Relaxed structures from a DFT study of an adlayer of vtms on Al-terminated θ-CuAl2(001)

They can include metastable forms and reference structures, such as a clean host or a free molecule. Learned potentials proposed many of the starting structures, and made any amorphous part.

A slab (Al64C35Cu24H84Si7), relaxed in rev-vdW-DF2 with the first 48 atoms held:
214
Lattice="12.0884 0 0 0 12.0884 0 0 0 27.5" pbc="T T F"
Al 3.979 0.957 6
Al 10.023 0.957 6
Al 0.957 2.065 6
Al 7.001 2.065 6
Al 5.088 3.979 6
Al 11.132 3.979 6
Al 2.065 5.088 6
Al 8.11 5.088 6
Al 3.979 7.001 6
Al 10.023 7.001 6
Al 0.957 8.11 6
Al 7.001 8.11 6
Al 5.088 10.023 6
Al 11.132 10.023 6
Al 2.065 11.132 6
Al 8.11 11.132 6
Cu 0 0 7.218
Cu 6.044 0 7.218
Cu 3.022 3.022 7.218
Cu 9.066 3.022 7.218
Cu 0 6.044 7.218
Cu 6.044 6.044 7.218
Cu 3.022 9.066 7.218
Cu 9.066 9.066 7.218
Al 2.065 0.957 8.435
Al 8.11 0.957 8.435
Al 5.088 2.065 8.435
Al 11.132 2.065 8.435
Al 0.957 3.979 8.435
Al 7.001 3.979 8.435
Al 3.979 5.088 8.435
Al 10.023 5.088 8.435
Al 2.065 7.001 8.435
Al 8.11 7.001 8.435
Al 5.088 8.11 8.435
Al 11.132 8.11 8.435
Al 0.957 10.023 8.435
Al 7.001 10.023 8.435
Al 3.979 11.132 8.435
Al 10.023 11.132 8.435
Cu 0 0 9.653
Cu 6.044 0 9.653
Cu 3.022 3.022 9.653
Cu 9.066 3.022 9.653
Cu 0 6.044 9.653
Cu 6.044 6.044 9.653
Cu 3.022 9.066 9.653
Cu 9.066 9.066 9.653
Al 11.186 3.897 10.704
Al 3.925 6.915 10.719
Al 5.124 9.963 10.701
Al 11.202 9.957 10.652
Al 8.278 11.249 10.661
Al 3.931 0.948 10.824
Al 6.979 2.128 10.772
Al 2.065 5.036 10.821
Al 10.042 7.004 10.824
Al 0.962 8.11 10.84
Al 10.124 1.044 10.939
Al 1.029 2.027 10.891
Al 5.056 4.015 10.882
Al 8.073 5.07 10.858
Al 7.088 7.972 10.866
Al 2.026 11.119 10.913
Cu 6.008 0.047 12.062
Cu 0.022 6.034 12.061
Cu 3.039 9.023 12.068
Cu 9.128 8.957 12.099
Cu 0.043 0.137 12.234
Cu 9.075 3.02 12.213
Cu 3.055 3.07 12.268
Cu 6.043 5.937 12.306
Al 7.03 10.021 12.637
Al 9.953 5.207 12.816
Al 5.153 8.156 12.837
Al 8.151 0.8 12.885
Al 0.666 3.829 12.936
Al 2.223 6.796 12.911
Al 5.33 2.257 12.991
Al 3.943 11.2 12.967
Al 10.475 10.683 13.073
Al 1.036 9.981 13.277
Al 11.245 8.015 13.376
Al 7.995 7.15 13.513
Al 1.883 1.262 13.598
Al 7.309 4.166 13.648
Al 10.668 1.721 13.817
Al 4.119 4.941 13.789
C 6.323 9.094 14.361
H 7.033 9.932 14.578
C 9.603 6.059 14.683
C 8.757 0.326 14.774
H 10.261 5.17 14.843
H 3.276 8.818 14.792
H 5.417 9.527 14.791
H 9.259 11.43 14.786
C 3.139 11.554 14.795
C 6.113 2.772 14.925
C 0.386 3.185 14.896
H 1.389 5.892 14.916
C 2.476 6.084 14.863
C 1.746 10.929 14.902
H 3.208 0.521 15.124
H 6.69 1.855 15.108
C 10.344 7.322 15.078
C 6.88 7.882 15.108
H 9.614 8.134 15.072
H 0.962 11.668 15.082
H 7.777 0.109 15.233
H 0.977 4.052 15.238
H 6.119 7.083 15.165
H 8.964 9.647 15.17
H 5.923 11.903 15.243
H 5.098 2.603 15.322
H 8.725 5.798 15.298
H 2.647 7.089 15.253
H 0.198 1.145 15.441
C 1.034 1.866 15.355
H 11.482 3.358 15.358
C 9.594 1.333 15.569
H 9.019 2.275 15.59
C 6.821 3.996 15.603
H 1.184 8.241 15.598
H 2.818 4.101 15.679
H 6.07 4.803 15.697
C 3.329 5.081 15.691
H 4.583 8.175 15.81
C 3.731 8.854 15.794
H 12.064 9.488 15.823
H 1.694 10.278 15.774
H 10.951 10.992 15.98
Si 4.051 10.651 16.208
C 5.752 11.396 16.204
C 0.482 8.661 16.324
C 8.822 9.647 16.26
H 11.542 4.997 16.394
H 6.558 10.689 16.388
H 4.131 1.155 16.51
H 9.632 4.697 16.535
H 3.011 8.48 16.528
H 8.45 10.632 16.524
Si 11.273 7.433 16.739
H 9.798 9.549 16.727
H 4.038 2.884 16.833
H 0.961 5.773 16.843
Si 7.629 8.321 16.797
H 0.159 11.859 16.765
C 11.26 11.447 16.932
H 5.786 0.048 17.006
H 7.357 1.143 17.025
H 10.094 3.097 17.034
C 11.977 5.762 17.033
Si 1.784 1.848 17.132
C 3.653 1.907 17.136
H 7.654 5.93 17.103
H 5.924 6.451 17.118
H 9.304 6.464 17.241
H 1.025 9.07 17.186
Si 7.606 3.626 17.347
C 9.459 3.941 17.293
Si 9.978 0.628 17.373
C 8.286 6.73 17.5
Si 3.629 5.582 17.554
H 4.807 7.752 17.581
C 7.033 1.906 17.729
H 5.939 1.958 17.693
C 5.078 6.713 17.747
H 11.356 10.656 17.688
H 0.064 3.447 17.778
H 1.612 4.25 17.796
C 1.113 3.32 18.047
H 1.885 7.449 17.986
C 3.63 10.603 18.048
H 7.752 11.435 18.037
H 11.82 5.456 18.071
H 3.986 1.724 18.167
H 9.81 4.346 18.249
H 1.498 11.568 18.176
H 6.351 10.008 18.341
H 2.666 10.147 18.302
C 1.399 0.528 18.439
C 6.891 9.061 18.396
H 4.397 9.894 18.402
C 8.726 11.708 18.434
C 2.366 6.634 18.534
C 10.754 7.987 18.506
H 8.201 6.718 18.591
H 10.046 8.818 18.612
H 3.76 11.532 18.611
H 7.308 1.611 18.746
H 4.895 3.675 18.679
H 9.253 10.783 18.711
H 5.387 6.637 18.797
H 0.404 0.678 18.856
C 10.43 1.678 18.904
H 11.229 2.412 18.885
C 4.014 4.283 18.881
H 1.588 6.053 19.042
H 11.702 8.306 18.975
H 6.297 8.352 18.975
H 7.802 9.257 18.986
H 1.179 3.175 19.136
H 3.191 3.62 19.15
C 7.166 4.391 19.065
H 6.56 5.292 19.122
H 10.37 7.146 19.099
H 2.122 0.75 19.243
H 9.514 2.183 19.241
H 2.993 7.096 19.317
H 8.539 0.167 19.366
H 8.132 4.618 19.541
H 10.67 0.928 19.677
H 6.676 3.624 19.68
H 4.242 4.897 19.768

A slab (Al64C35Cu24H84Si7), relaxed in rev-vdW-DF2 with the first 48 atoms held:
214
Lattice="12.0884 0 0 0 12.0884 0 0 0 27.5" pbc="T T F"
Al 3.979 0.957 6
Al 10.023 0.957 6
Al 0.957 2.065 6
Al 7.001 2.065 6
Al 5.088 3.979 6
Al 11.132 3.979 6
Al 2.065 5.088 6
Al 8.11 5.088 6
Al 3.979 7.001 6
Al 10.023 7.001 6
Al 0.957 8.11 6
Al 7.001 8.11 6
Al 5.088 10.023 6
Al 11.132 10.023 6
Al 2.065 11.132 6
Al 8.11 11.132 6
Cu 0 0 7.218
Cu 6.044 0 7.218
Cu 3.022 3.022 7.218
Cu 9.066 3.022 7.218
Cu 0 6.044 7.218
Cu 6.044 6.044 7.218
Cu 3.022 9.066 7.218
Cu 9.066 9.066 7.218
Al 2.065 0.957 8.435
Al 8.11 0.957 8.435
Al 5.088 2.065 8.435
Al 11.132 2.065 8.435
Al 0.957 3.979 8.435
Al 7.001 3.979 8.435
Al 3.979 5.088 8.435
Al 10.023 5.088 8.435
Al 2.065 7.001 8.435
Al 8.11 7.001 8.435
Al 5.088 8.11 8.435
Al 11.132 8.11 8.435
Al 0.957 10.023 8.435
Al 7.001 10.023 8.435
Al 3.979 11.132 8.435
Al 10.023 11.132 8.435
Cu 0 0 9.653
Cu 6.044 0 9.653
Cu 3.022 3.022 9.653
Cu 9.066 3.022 9.653
Cu 0 6.044 9.653
Cu 6.044 6.044 9.653
Cu 3.022 9.066 9.653
Cu 9.066 9.066 9.653
Al 6.955 2.155 10.734
Al 11.175 3.913 10.686
Al 3.949 6.945 10.749
Al 5.103 9.994 10.733
Al 11.194 9.97 10.727
Al 8.231 11.213 10.673
Al 0.995 2.021 10.824
Al 2.105 5.089 10.849
Al 8.126 5.12 10.819
Al 3.929 0.933 10.859
Al 10.107 1.046 10.89
Al 5.053 4.026 10.876
Al 10.093 7.069 10.886
Al 7.063 8.012 10.874
Al 0.953 8.131 10.864
Al 2.021 11.125 10.949
Cu 3.017 9.077 12.042
Cu 6.008 0.029 12.078
Cu 12.054 0.066 12.146
Cu 0.061 6.065 12.117
Cu 3.046 3.038 12.233
Cu 9.086 3.035 12.172
Cu 6.08 5.986 12.219
Cu 9.082 8.991 12.151
Al 6.963 9.999 12.75
Al 8.17 0.824 12.804
Al 0.678 3.788 12.823
Al 9.969 5.221 12.813
Al 5.085 8.146 12.861
Al 5.356 2.245 12.955
Al 2.218 6.946 12.991
Al 10.14 10.979 12.972
Al 3.962 11.143 13.088
Al 0.902 10.054 13.295
Al 1.826 1.115 13.378
Al 7.324 4.228 13.514
Al 8.015 7.167 13.538
Al 11.15 8.094 13.486
Al 4.242 4.881 13.586
Al 10.733 1.826 13.724
C 6.108 8.911 14.52
C 8.995 0.115 14.597
C 0.264 2.891 14.694
C 9.553 6.013 14.705
H 6.698 9.834 14.721
C 6.285 2.772 14.817
H 10.18 5.098 14.841
C 3.085 6.624 14.849
H 9.593 11.29 14.832
H 6.005 11.533 14.759
H 6.992 1.931 14.888
H 0.993 3.704 14.892
H 0.51 5.81 14.858
H 3.934 7.331 14.903
H 8.004 11.867 14.946
H 5.171 9.183 15.047
C 1.943 10.492 14.961
C 3.178 11.374 14.969
H 2.879 0.343 15.056
H 0.144 0.78 15.201
C 0.903 1.577 15.154
H 3.353 2.657 15.229
H 6.241 6.888 15.242
C 10.296 7.247 15.183
C 6.897 7.766 15.159
H 2.255 9.462 15.184
H 8.948 9.61 15.174
H 5.364 2.455 15.32
H 11.503 3.221 15.321
H 8.667 5.74 15.301
C 9.624 1.255 15.419
H 8.906 2.09 15.416
H 2.656 4.566 15.355
H 2.264 7.126 15.401
H 9.542 7.998 15.397
C 6.904 4.049 15.472
C 3.504 5.263 15.458
H 6.094 4.791 15.571
H 1.249 10.782 15.756
C 0.388 5.679 15.944
C 5.941 11.609 15.851
H 11.045 10.867 16.006
H 5.975 0.59 16.065
H 11.908 4.77 16.121
H 0.038 9.348 16.107
H 4.077 1.348 16.153
C 3.467 2.244 16.244
C 8.81 9.657 16.263
H 6.805 11.158 16.339
H 1.356 5.562 16.417
H 10.095 3.282 16.456
H 1.426 8.382 16.534
H 3.649 8.602 16.479
H 8.528 10.671 16.517
Si 4.288 11.098 16.532
Si 11.479 7.042 16.653
H 9.774 9.466 16.743
Si 1.738 1.855 16.846
H 4.03 2.959 16.837
H 9.784 4.979 16.802
Si 7.568 8.388 16.838
C 0.39 8.593 16.805
H 0.188 11.82 16.795
C 11.28 11.417 16.924
H 7.465 1.214 16.957
H 5.199 7.482 16.988
C 9.569 3.963 17.13
Si 7.709 3.715 17.201
H 6.297 6.09 17.151
C 3.719 9.436 17.183
Si 10.001 0.627 17.26
Si 3.89 5.465 17.352
H 8.833 6.29 17.532
C 5.373 6.542 17.509
H 2.691 9.654 17.512
H 6.024 2.028 17.554
C 7.12 2.002 17.62
H 0.06 3.613 17.606
H 1.692 4.237 17.598
C 1.1 3.349 17.805
H 0.396 9.01 17.821
H 11.317 10.7 17.752
H 2.05 7.221 17.888
C 8.426 7.199 17.966
H 7.748 11.526 18.024
H 1.898 11.616 18.001
H 9.993 3.867 18.131
H 4.27 9.123 18.07
H 6.16 10.207 18.094
C 1.631 0.565 18.228
C 4.447 11.991 18.234
H 4.207 0.967 18.285
C 6.676 9.27 18.274
C 2.643 6.458 18.391
H 9.247 7.773 18.408
C 8.744 11.768 18.385
H 5.068 3.443 18.471
C 11.25 6.561 18.493
H 5.515 11.914 18.493
H 0.616 0.571 18.631
C 4.206 4.092 18.64
H 5.486 6.767 18.576
H 7.367 1.735 18.652
H 11.384 2.36 18.691
H 9.238 10.827 18.669
C 10.563 1.656 18.76
H 3.335 3.463 18.849
H 10.504 5.81 18.759
H 0.144 6.165 18.78
H 7.764 6.928 18.791
H 6.014 8.611 18.842
H 1.195 3.142 18.882
C 7.352 4.479 18.943
H 1.97 5.792 18.943
H 7.525 9.499 18.937
H 2.285 0.925 19.033
H 3.887 11.469 19.02
H 6.617 5.267 19.073
H 3.259 6.976 19.145
H 11.077 7.451 19.116
H 9.694 2.167 19.196
H 8.602 0.26 19.307
H 8.305 4.844 19.351
H 10.847 0.873 19.485
H 7.029 3.64 19.577
H 4.417 4.665 19.559

A slab (Al64C35Cu24H84Si7), relaxed in rev-vdW-DF2 with the first 48 atoms held:
214
Lattice="12.0884 0 0 0 12.0884 0 0 0 27.5" pbc="T T F"
Al 3.979 0.957 6
Al 10.023 0.957 6
Al 0.957 2.065 6
Al 7.001 2.065 6
Al 5.088 3.979 6
Al 11.132 3.979 6
Al 2.065 5.088 6
Al 8.11 5.088 6
Al 3.979 7.001 6
Al 10.023 7.001 6
Al 0.957 8.11 6
Al 7.001 8.11 6
Al 5.088 10.023 6
Al 11.132 10.023 6
Al 2.065 11.132 6
Al 8.11 11.132 6
Cu 0 0 7.218
Cu 6.044 0 7.218
Cu 3.022 3.022 7.218
Cu 9.066 3.022 7.218
Cu 0 6.044 7.218
Cu 6.044 6.044 7.218
Cu 3.022 9.066 7.218
Cu 9.066 9.066 7.218
Al 2.065 0.957 8.435
Al 8.11 0.957 8.435
Al 5.088 2.065 8.435
Al 11.132 2.065 8.435
Al 0.957 3.979 8.435
Al 7.001 3.979 8.435
Al 3.979 5.088 8.435
Al 10.023 5.088 8.435
Al 2.065 7.001 8.435
Al 8.11 7.001 8.435
Al 5.088 8.11 8.435
Al 11.132 8.11 8.435
Al 0.957 10.023 8.435
Al 7.001 10.023 8.435
Al 3.979 11.132 8.435
Al 10.023 11.132 8.435
Cu 0 0 9.653
Cu 6.044 0 9.653
Cu 3.022 3.022 9.653
Cu 9.066 3.022 9.653
Cu 0 6.044 9.653
Cu 6.044 6.044 9.653
Cu 3.022 9.066 9.653
Cu 9.066 9.066 9.653
Al 6.969 2.146 10.747
Al 11.18 3.91 10.688
Al 3.943 6.936 10.73
Al 5.111 9.986 10.717
Al 11.19 9.975 10.715
Al 8.235 11.214 10.678
Al 1.005 2.027 10.834
Al 2.103 5.069 10.839
Al 8.107 5.103 10.831
Al 3.944 0.943 10.874
Al 10.102 1.05 10.889
Al 5.052 4.017 10.879
Al 10.078 7.058 10.864
Al 7.065 8.001 10.872
Al 0.948 8.139 10.86
Al 2.034 11.139 10.932
Cu 3.01 9.086 12.05
Cu 6.043 0.038 12.075
Cu 12.049 0.1 12.134
Cu 0.069 6.056 12.097
Cu 9.081 9.002 12.134
Cu 9.083 3.025 12.203
Cu 6.068 5.961 12.245
Cu 3.045 3.021 12.259
Al 6.958 9.991 12.74
Al 8.204 0.794 12.837
Al 9.966 5.224 12.791
Al 5.077 8.14 12.837
Al 0.669 3.788 12.854
Al 2.236 6.908 12.945
Al 5.384 2.251 12.977
Al 10.192 10.953 12.991
Al 4.016 11.146 13.066
Al 0.955 10.154 13.289
Al 1.792 1.097 13.423
Al 11.225 8.144 13.364
Al 7.998 7.171 13.521
Al 7.335 4.23 13.592
Al 4.21 4.862 13.635
Al 10.718 1.821 13.785
C 6.084 8.925 14.486
C 9.037 0.057 14.638
C 0.243 2.91 14.746
C 9.613 6.076 14.651
H 6.68 9.84 14.7
H 10.264 5.182 14.81
C 3.031 6.555 14.821
H 6.099 11.555 14.801
H 7.039 1.903 14.913
C 6.315 2.731 14.866
H 3.859 7.28 14.931
C 2 10.698 14.938
H 9.676 11.253 14.854
C 3.296 11.49 14.942
H 3.126 0.493 14.975
H 0.956 3.732 14.96
H 0.385 5.735 14.96
C 10.354 7.341 15.048
H 5.142 9.204 14.999
H 8.062 11.761 14.978
C 6.854 7.78 15.135
C 0.888 1.587 15.193
H 3.423 2.497 15.227
H 6.201 6.897 15.223
H 9.602 8.114 15.177
H 2.283 9.667 15.178
H 0.117 0.802 15.266
H 2.581 4.504 15.349
H 8.751 5.811 15.285
H 2.154 7.041 15.289
H 8.979 9.628 15.28
H 5.398 2.379 15.354
H 11.472 3.228 15.371
C 9.629 1.198 15.491
H 8.896 2.022 15.5
C 3.413 5.215 15.491
C 6.904 4.005 15.555
H 6.075 4.728 15.654
H 1.32 11.022 15.732
H 0.208 9.41 15.763
C 6.037 11.586 15.896
C 0.282 5.707 16.058
H 11.029 10.77 16.119
H 6.133 0.552 16.159
H 1.542 8.363 16.206
C 3.485 2.253 16.3
H 11.77 4.843 16.331
H 4.168 1.414 16.42
H 3.668 8.649 16.378
C 8.835 9.577 16.365
H 6.864 11.057 16.369
H 1.263 5.592 16.502
C 0.546 8.69 16.507
Si 4.353 11.13 16.522
Si 11.496 7.242 16.56
H 9.754 4.817 16.655
H 8.559 10.569 16.7
H 3.946 3.102 16.793
H 10.096 3.099 16.775
Si 7.574 8.285 16.816
H 9.794 9.343 16.838
Si 1.747 1.843 16.871
H 0.174 11.754 16.864
H 5.108 7.453 16.972
C 11.272 11.343 17.018
H 7.477 1.163 17.126
H 7.781 5.911 17.113
C 3.779 9.451 17.113
C 9.552 3.923 17.239
H 6.062 5.986 17.214
H 9.357 6.639 17.195
Si 9.993 0.558 17.339
Si 7.686 3.671 17.312
Si 3.702 5.473 17.395
C 5.187 6.533 17.544
C 8.333 6.76 17.515
H 0.649 9.197 17.473
H 2.772 9.656 17.509
H 0.01 3.521 17.621
H 1.61 4.218 17.619
H 6.009 1.984 17.662
C 7.104 1.965 17.753
C 1.059 3.307 17.832
H 2.09 7.399 17.89
H 11.329 10.64 17.86
H 4.378 9.099 17.955
H 1.933 11.594 18.004
H 7.738 11.452 18.131
C 1.665 0.539 18.242
H 9.963 4.092 18.242
H 6.292 10.016 18.265
C 4.498 11.919 18.277
H 4.303 0.898 18.403
C 2.421 6.479 18.378
C 11.09 7.19 18.431
C 6.799 9.057 18.372
H 4.956 3.511 18.471
C 8.731 11.722 18.484
H 5.556 11.773 18.548
H 8.301 6.719 18.607
H 5.31 6.782 18.603
H 0.658 0.541 18.666
H 11.382 2.304 18.74
C 4.072 4.116 18.684
H 1.542 5.916 18.71
H 10.39 7.985 18.731
C 10.554 1.611 18.821
H 7.327 1.733 18.8
H 10.703 6.236 18.811
H 9.239 10.798 18.802
H 1.157 3.115 18.911
H 3.241 3.442 18.909
H 12.047 7.396 18.932
H 6.155 8.389 18.949
H 2.335 0.898 19.035
C 7.238 4.442 19.035
H 7.696 9.241 18.988
H 3.897 11.37 19.013
H 6.661 5.362 19.105
H 9.689 2.15 19.229
H 2.976 6.78 19.284
H 8.58 0.244 19.384
H 8.209 4.63 19.521
H 10.823 0.846 19.57
H 6.719 3.681 19.632
H 4.291 4.687 19.602

A slab (Al64C40Cu24H96Si8), relaxed in rev-vdW-DF2 with the first 48 atoms held:
232
Lattice="12.0884 0 0 0 12.0884 0 0 0 27.5" pbc="T T F"
Al 3.979 0.957 6
Al 10.023 0.957 6
Al 0.957 2.065 6
Al 7.001 2.065 6
Al 5.088 3.979 6
Al 11.132 3.979 6
Al 2.065 5.088 6
Al 8.11 5.088 6
Al 3.979 7.001 6
Al 10.023 7.001 6
Al 0.957 8.11 6
Al 7.001 8.11 6
Al 5.088 10.023 6
Al 11.132 10.023 6
Al 2.065 11.132 6
Al 8.11 11.132 6
Cu 0 0 7.218
Cu 6.044 0 7.218
Cu 3.022 3.022 7.218
Cu 9.066 3.022 7.218
Cu 0 6.044 7.218
Cu 6.044 6.044 7.218
Cu 3.022 9.066 7.218
Cu 9.066 9.066 7.218
Al 2.065 0.957 8.435
Al 8.11 0.957 8.435
Al 5.088 2.065 8.435
Al 11.132 2.065 8.435
Al 0.957 3.979 8.435
Al 7.001 3.979 8.435
Al 3.979 5.088 8.435
Al 10.023 5.088 8.435
Al 2.065 7.001 8.435
Al 8.11 7.001 8.435
Al 5.088 8.11 8.435
Al 11.132 8.11 8.435
Al 0.957 10.023 8.435
Al 7.001 10.023 8.435
Al 3.979 11.132 8.435
Al 10.023 11.132 8.435
Cu 0 0 9.653
Cu 6.044 0 9.653
Cu 3.022 3.022 9.653
Cu 9.066 3.022 9.653
Cu 0 6.044 9.653
Cu 6.044 6.044 9.653
Cu 3.022 9.066 9.653
Cu 9.066 9.066 9.653
Al 11.182 3.928 10.713
Al 0.892 8.202 10.72
Al 11.138 10.024 10.747
Al 0.91 2.103 10.807
Al 6.939 2.15 10.818
Al 5.096 3.972 10.825
Al 8.111 5.064 10.797
Al 10.044 7.056 10.834
Al 6.913 8.192 10.769
Al 5.103 10.044 10.79
Al 8.148 11.12 10.752
Al 2.123 11.152 10.769
Al 10.15 0.977 10.864
Al 4.098 1.053 10.915
Al 1.999 5.079 10.885
Al 4.009 7.061 10.91
Cu 9.156 2.967 12.138
Cu 12.035 6.251 12.122
Cu 9.042 9.036 12.099
Cu 2.912 9.078 12.113
Cu 0.062 12.035 12.129
Cu 6.058 0.058 12.178
Cu 2.892 3.04 12.156
Cu 6.011 6.075 12.168
Al 8.293 0.781 12.717
Al 2.193 0.809 12.795
Al 8.123 6.958 12.812
Al 3.865 5.117 12.913
Al 10.014 5.093 12.869
Al 2.029 7.041 12.94
Al 10.251 10.859 13.094
Al 4.092 10.957 13.06
Al 7.203 4.033 13.309
Al 7.192 10.116 13.31
Al 0.553 4.332 13.447
Al 11.107 1.847 13.546
Al 1.09 10.131 13.477
Al 4.668 1.96 13.712
Al 10.869 7.95 13.653
Al 4.689 8.093 13.678
H 5.094 4.59 14.479
C 9.288 6.11 14.508
C 9.28 12.084 14.499
C 3.047 0.001 14.608
H 8.415 0.693 14.569
H 1.458 2.287 14.644
H 8.433 6.816 14.645
C 3.201 6.141 14.661
C 5.037 9.87 14.727
H 4.938 10.972 14.736
H 2.055 0.477 14.758
C 0.479 2.756 14.842
C 5.358 3.544 14.751
C 11.213 9.741 14.778
H 2.21 6.584 14.919
H 6.791 0.263 14.999
H 8.845 5.205 14.956
H 10.801 10.739 14.99
H 2.8 11.091 15.034
H 9.095 3.162 15.057
H 3.065 5.122 15.079
H 8.842 11.244 15.076
C 10.379 0.793 15.173
H 6.89 6.336 15.229
C 6.478 9.7 15.206
C 6.794 3.588 15.26
H 5.184 6.231 15.307
C 10.414 6.756 15.32
C 4.335 6.911 15.342
H 6.657 8.623 15.344
H 8.65 8.726 15.305
H 4.991 0.198 15.42
H 11.268 0.166 15.354
C 4.1 0.817 15.35
H 7.183 2.566 15.356
H 1.69 4.396 15.415
H 11.228 6.019 15.393
H 10.515 9.129 15.355
C 0.515 9.721 15.406
H 12.028 2.101 15.523
C 0.624 4.142 15.469
H 0.793 8.656 15.452
H 4.299 9.578 15.48
H 2.924 3.071 15.643
H 4.642 3.316 15.55
H 2.636 8.681 15.637
H 10.54 3.937 15.713
C 9.624 3.4 15.986
C 6.955 0.323 16.083
H 0.916 0.633 16.089
H 0.766 6.867 16.205
H 7.986 0.587 16.304
C 7.142 6.276 16.291
H 6.339 1.128 16.444
H 8.211 6.406 16.426
C 8.844 8.901 16.37
H 9.132 9.942 16.482
H 9.009 4.071 16.585
C 2.808 2.908 16.717
H 2.268 6.049 16.719
C 2.823 8.829 16.704
H 2.384 11.911 16.678
Si 10.034 1.786 16.799
H 1.8 2.519 16.849
H 4.235 5.066 16.831
H 6.64 7.081 16.803
Si 6.567 10.761 16.845
C 1.346 0.055 16.905
Si 6.718 4.583 16.894
H 7.905 8.759 16.895
H 3.021 9.883 16.865
C 1.248 6.303 17.011
Si 9.919 7.546 17.058
H 4.116 11.333 17.09
H 10.268 11.511 17.147
Si 3.889 1.515 17.228
H 2.886 3.846 17.244
Si 4.065 7.55 17.217
H 1.911 8.576 17.231
Si 0.521 10.54 17.19
Si 0.437 4.683 17.319
H 6.277 2.481 17.521
H 0.334 2.303 17.64
C 4.996 4.807 17.564
H 10.105 5.396 17.555
H 0.132 8.401 17.673
H 6.386 8.637 17.722
C 4.904 10.897 17.703
H 1.337 0.642 17.807
C 10.866 10.868 17.798
H 1.32 6.904 17.902
H 10.311 9.953 17.942
C 11.491 1.856 17.981
H 7.81 1.349 18.12
C 5.511 1.955 18.084
C 10.852 4.849 18.127
H 4.514 9.968 18.094
H 4.605 4.035 18.217
H 5.158 5.66 18.223
C 11.358 7.967 18.164
C 5.592 8.079 18.21
H 11.71 0.852 18.326
C 8.879 1.428 18.265
H 10.412 3.886 18.36
H 8.645 10.681 18.404
H 5.962 1.045 18.488
H 7.875 6.766 18.538
C 7.562 10.633 18.474
C 7.544 4.322 18.599
C 8.872 7.176 18.646
H 5.062 11.531 18.579
H 8.615 4.493 18.679
H 11.687 7.058 18.668
H 6.048 7.19 18.656
H 9.228 0.544 18.807
H 10.937 11.339 18.788
C 3.151 0.962 18.947
H 9.059 2.284 18.929
H 11.167 2.396 18.874
H 2.833 5.888 18.875
C 3.339 6.847 18.886
C 1.331 10.111 18.897
H 2.427 10.142 18.893
H 5.247 2.563 18.958
H 7.311 3.351 19.038
H 2.351 3.954 19.038
C 1.275 4.153 18.996
H 11.01 8.633 18.958
H 2.808 12.023 19.048
H 11.006 5.352 19.09
H 8.762 8.194 19.055
H 5.235 8.668 19.066
H 7.294 9.746 19.059
H 7.236 11.501 19.067
H 2.314 1.626 19.212
H 7.055 5.072 19.241
H 2.637 7.604 19.274
H 9.408 6.587 19.397
H 1.03 9.167 19.362
H 0.769 3.309 19.48
H 1.088 5.031 19.638
H 4.15 6.766 19.624
H 0.984 10.919 19.564
H 3.926 1.111 19.714
